Relaxed structures: Pm-3n Nb3Pt(111) on P21/m V2O5(001)

1 cell of Nb3Pt(111) on 2 of V2O5(001), with [1-10] along [010]; the film is strained by −1.1% and −2.7% in the plane and +2.7% along its normal. The learned potential PET-MAD placed the film on the substrate, for up to three pairs of terminations. DFT then relaxed up to 6 Å on each side of the interface, with the rest of the substrate held and the rest of the film rigid, and the same atoms of each slab alone.

The interface (24 Nb, 60 O, 8 Pt and 24 V atoms), relaxed in r2SCAN+rVV10:
116
Lattice="-7.0981 0 0 -3.549 -6.2482 0 0 0 46.08" pbc="T T F"
O -7.982 -4.368 6.867
O -4.433 -4.368 6.867
O -4.438 -0.365 8.248
O -0.889 -0.365 8.248
V -7.984 -4.764 8.371
V -4.435 -4.764 8.371
O -9.762 -4.739 8.983
O -6.213 -4.739 8.983
O -7.988 -2.866 9.113
O -4.439 -2.866 9.113
V -4.439 -1.341 9.669
V -0.89 -1.341 9.669
O -6.213 -1.039 10.13
O -2.664 -1.039 10.13
O -7.989 -5.428 10.611
O -4.439 -5.428 10.611
V -9.764 -5.114 11.057
V -6.215 -5.114 11.057
O -6.213 -3.585 11.586
O -2.664 -3.585 11.586
O -7.988 -1.719 11.758
O -4.439 -1.719 11.758
V -6.214 -1.681 12.362
V -2.665 -1.681 12.362
O -9.76 -6.097 12.488
O -6.211 -6.097 12.488
O -7.985 -4.295 13.859
O -4.436 -4.295 13.859
O -6.211 -2.102 13.869
O -2.662 -2.102 13.869
O -4.436 -0.3 15.24
O -0.887 -0.3 15.24
V -7.985 -4.694 15.384
V -4.436 -4.694 15.384
O -9.76 -4.689 15.984
O -6.211 -4.689 15.984
O -7.985 -2.823 16.138
O -4.436 -2.823 16.138
V -4.436 -1.274 16.669
V -0.887 -1.274 16.669
O -6.211 -0.961 17.14
O -2.662 -0.961 17.14
O -7.985 -5.398 17.584
O -4.436 -5.398 17.584
V -9.76 -5.086 18.055
V -6.211 -5.086 18.055
O -6.211 -3.537 18.586
O -2.662 -3.537 18.586
O -7.985 -1.671 18.74
O -4.436 -1.671 18.74
V -6.211 -1.665 19.34
V -2.662 -1.665 19.34
O -9.76 -6.059 19.485
O -6.211 -6.059 19.485
O -7.985 -4.258 20.855
O -4.436 -4.258 20.855
O -6.211 -2.064 20.866
O -2.662 -2.064 20.866
O -4.564 -0.287 22.232
V -7.928 -4.574 22.372
V -4.462 -4.594 22.376
O -0.736 -0.263 22.434
O -6.2 -4.85 22.998
O -2.627 -4.608 23.134
O -7.854 -2.852 23.164
O -4.522 -2.855 23.156
V -4.476 -1.243 23.565
V -0.811 -1.308 23.747
O -2.696 -1.133 24.173
O -6.125 -1.118 24.456
O -8.018 -5.662 24.804
O -4.368 -5.464 24.881
V -9.735 -5.094 24.864
V -6.208 -5.519 24.99
O -6.316 -3.775 25.711
O -7.969 -1.651 25.784
O -2.457 -3.743 25.996
V -2.631 -1.554 26.118
V -6.271 -2.181 26.167
O -4.461 -1.84 26.254
O -6.186 -6.085 26.832
O -10.314 -5.766 27.627
Nb -9.246 -4.204 28.045
O -2.372 -2.189 27.978
O -6.541 -1.998 28.112
Nb -5.059 -5.192 28.19
Nb -4.491 -2.362 28.256
Pt -7.444 -5.886 29.304
Nb -6.646 -0.405 29.598
Nb -6.46 -3.267 29.854
Nb -2.066 -1.86 29.965
Pt -3.807 -4.017 30.54
Nb -8.299 -4.416 31.305
Nb -4.722 -1.343 31.303
Nb -5.562 -5.98 31.365
Pt -7.384 -1.812 32.141
Nb -10.018 -5.519 32.81
Nb -5.614 -3.917 32.794
Nb -2.958 -2.377 32.862
Pt -7.368 -6.004 33.617
Nb -8.25 -3.419 34.348
Nb -5.583 -1.839 34.347
Nb -1.161 -0.278 34.346
Pt -3.815 -3.934 35.122
Nb -9.144 -5.977 35.889
Nb -6.446 -4.478 35.894
Nb -2.968 -1.356 35.884
Pt -7.367 -1.858 36.53
Nb -4.657 -5.597 37.392
Nb -9.09 -3.851 37.394
Nb -4.805 -2.385 37.39
Pt -7.37 -6.035 38.074
Nb -6.63 -3.484 38.849
Nb -2.01 -1.717 38.848
Nb -6.373 -0.428 38.846
Pt -3.823 -3.953 39.31

The strained slab of Pm-3n Nb3Pt(111) alone (24 Nb and 8 Pt atoms), relaxed in r2SCAN+rVV10:
32
Lattice="-7.0981 0 0 -3.549 -6.2482 0 0 0 24" pbc="T T F"
Nb -4.807 -5.271 6.559
Nb -9.255 -4.224 6.551
Nb -4.379 -2.421 6.576
Pt -7.337 -6.056 7.198
Nb -6.437 -3.431 7.868
Nb -1.987 -1.931 7.877
Nb -6.49 -0.335 7.888
Pt -3.786 -3.989 8.863
Nb -5.567 -6.067 9.422
Nb -8.232 -4.518 9.419
Nb -4.669 -1.394 9.415
Pt -7.34 -1.91 10.194
Nb -9.981 -5.597 10.957
Nb -5.604 -3.993 10.957
Nb -2.881 -2.399 10.966
Pt -7.338 -6.078 11.735
Nb -8.221 -3.493 12.466
Nb -5.554 -1.913 12.465
Nb -1.132 -0.352 12.464
Pt -3.786 -4.008 13.24
Nb -9.115 -6.051 14.007
Nb -6.417 -4.552 14.012
Nb -2.939 -1.43 14.002
Pt -7.337 -1.932 14.648
Nb -4.627 -5.671 15.51
Nb -9.06 -3.925 15.512
Nb -4.775 -2.459 15.508
Pt -7.34 -6.109 16.192
Nb -6.601 -3.558 16.966
Nb -1.981 -1.791 16.966
Nb -6.344 -0.502 16.964
Pt -3.793 -4.027 17.428

The interface (24 Nb, 60 O, 8 Pt and 24 V atoms), relaxed in r2SCAN+rVV10:
116
Lattice="-7.0981 0 0 -3.549 -6.2482 0 0 0 46.08" pbc="T T F"
O -7.982 -4.368 6.861
O -4.433 -4.368 6.861
O -4.438 -0.365 8.243
O -0.889 -0.365 8.243
V -7.984 -4.764 8.365
V -4.435 -4.764 8.365
O -9.762 -4.739 8.977
O -6.213 -4.739 8.977
O -7.988 -2.866 9.107
O -4.439 -2.866 9.107
V -4.439 -1.341 9.663
V -0.89 -1.341 9.663
O -6.213 -1.039 10.124
O -2.664 -1.039 10.124
O -7.989 -5.428 10.605
O -4.439 -5.428 10.605
V -9.764 -5.114 11.051
V -6.215 -5.114 11.051
O -6.213 -3.585 11.58
O -2.664 -3.585 11.58
O -7.988 -1.719 11.752
O -4.439 -1.719 11.752
V -6.214 -1.681 12.356
V -2.665 -1.681 12.356
O -9.76 -6.097 12.482
O -6.211 -6.097 12.482
O -7.985 -4.295 13.853
O -4.436 -4.295 13.853
O -6.211 -2.102 13.863
O -2.662 -2.102 13.863
O -4.436 -0.3 15.234
O -0.887 -0.3 15.234
V -7.985 -4.694 15.378
V -4.436 -4.694 15.378
O -9.76 -4.689 15.978
O -6.211 -4.689 15.978
O -7.985 -2.823 16.132
O -4.436 -2.823 16.132
V -4.436 -1.274 16.663
V -0.887 -1.274 16.663
O -6.211 -0.961 17.135
O -2.662 -0.961 17.135
O -7.985 -5.398 17.578
O -4.436 -5.398 17.578
V -9.76 -5.086 18.049
V -6.211 -5.086 18.049
O -6.211 -3.537 18.58
O -2.662 -3.537 18.58
O -7.985 -1.671 18.734
O -4.436 -1.671 18.734
V -6.211 -1.665 19.334
V -2.662 -1.665 19.334
O -9.76 -6.059 19.479
O -6.211 -6.059 19.479
O -7.985 -4.258 20.849
O -4.436 -4.258 20.849
O -6.211 -2.064 20.859
O -2.662 -2.064 20.859
O -4.45 -0.314 22.236
O -0.908 -0.276 22.224
V -8 -4.553 22.373
V -4.445 -4.585 22.371
O -9.757 -4.753 22.988
O -6.246 -4.731 23.013
O -7.979 -2.834 23.159
O -4.471 -2.831 23.157
V -4.446 -1.222 23.596
V -0.906 -1.226 23.598
O -2.688 -1.14 24.288
O -6.214 -1.101 24.39
O -4.451 -5.509 24.561
O -8.008 -5.581 24.722
V -9.79 -5.159 24.966
V -6.222 -5.104 24.958
O -2.638 -3.551 25.402
O -6.204 -3.538 25.604
V -2.51 -1.84 26.127
V -6.276 -1.778 26.188
O -6.056 -6.187 26.426
O -4.453 -1.736 26.586
O -10.057 -5.959 26.743
O -7.931 -2.097 26.915
O -2.755 -3.278 27.84
Pt -6.269 -5.63 28.378
O -6.032 -2.731 28.447
Nb -3.333 -5.086 28.479
Nb -4.033 -1.92 28.637
Nb -8.09 -2.961 28.795
Pt -6.342 -1.034 29.916
Nb -5.422 -3.804 30.198
Nb -8.057 -5.302 30.317
Nb -1.984 -0.74 30.368
Pt -2.803 -3.312 31.123
Nb -3.692 -5.836 31.88
Nb -7.224 -2.818 31.892
Nb -4.492 -1.186 31.897
Pt -6.306 -5.341 32.647
Nb -8.975 -4.856 33.368
Nb -4.576 -3.27 33.381
Nb -1.892 -1.686 33.369
Pt -6.328 -1.185 34.156
Nb -4.531 -5.35 34.891
Nb -7.22 -3.761 34.895
Nb -3.674 -0.671 34.892
Pt -2.776 -3.255 35.637
Nb -9.021 -5.833 36.442
Nb -5.408 -2.72 36.447
Nb -1.011 -1.21 36.448
Pt -6.325 -5.331 37.011
Nb -3.708 -4.733 37.98
Nb -8.135 -3.329 37.982
Nb -3.582 -1.669 37.974
Pt -6.322 -1.156 38.647
Nb -7.994 -5.545 39.303
Nb -5.688 -3.734 39.291
Nb -1.754 -0.421 39.296

The strained slab of Pm-3n Nb3Pt(111) alone (24 Nb and 8 Pt atoms), relaxed in r2SCAN+rVV10:
32
Lattice="-7.0981 0 0 -3.549 -6.2482 0 0 0 24" pbc="T T F"
Pt -6.394 -5.289 6.576
Nb -3.544 -4.812 7.036
Nb -8.224 -3.037 7.043
Nb -3.845 -1.81 7.036
Pt -6.389 -1.13 7.792
Nb -8.227 -5.218 8.475
Nb -5.416 -3.717 8.474
Nb -1.99 -0.686 8.469
Pt -2.84 -3.201 9.313
Nb -3.74 -5.808 9.974
Nb -7.266 -2.69 9.984
Nb -4.611 -1.101 9.977
Pt -6.392 -5.276 10.741
Nb -9.048 -4.768 11.52
Nb -4.634 -3.194 11.517
Nb -1.95 -1.612 11.509
Pt -6.393 -1.109 12.283
Nb -4.596 -5.273 13.017
Nb -7.284 -3.685 13.021
Nb -3.739 -0.595 13.018
Pt -2.841 -3.179 13.764
Nb -9.085 -5.756 14.568
Nb -5.472 -2.643 14.573
Nb -1.075 -1.133 14.575
Pt -6.389 -5.255 15.137
Nb -3.772 -4.656 16.106
Nb -8.2 -3.253 16.109
Nb -3.647 -1.592 16.1
Pt -6.386 -1.08 16.773
Nb -8.059 -5.469 17.43
Nb -5.753 -3.658 17.418
Nb -1.819 -0.344 17.422
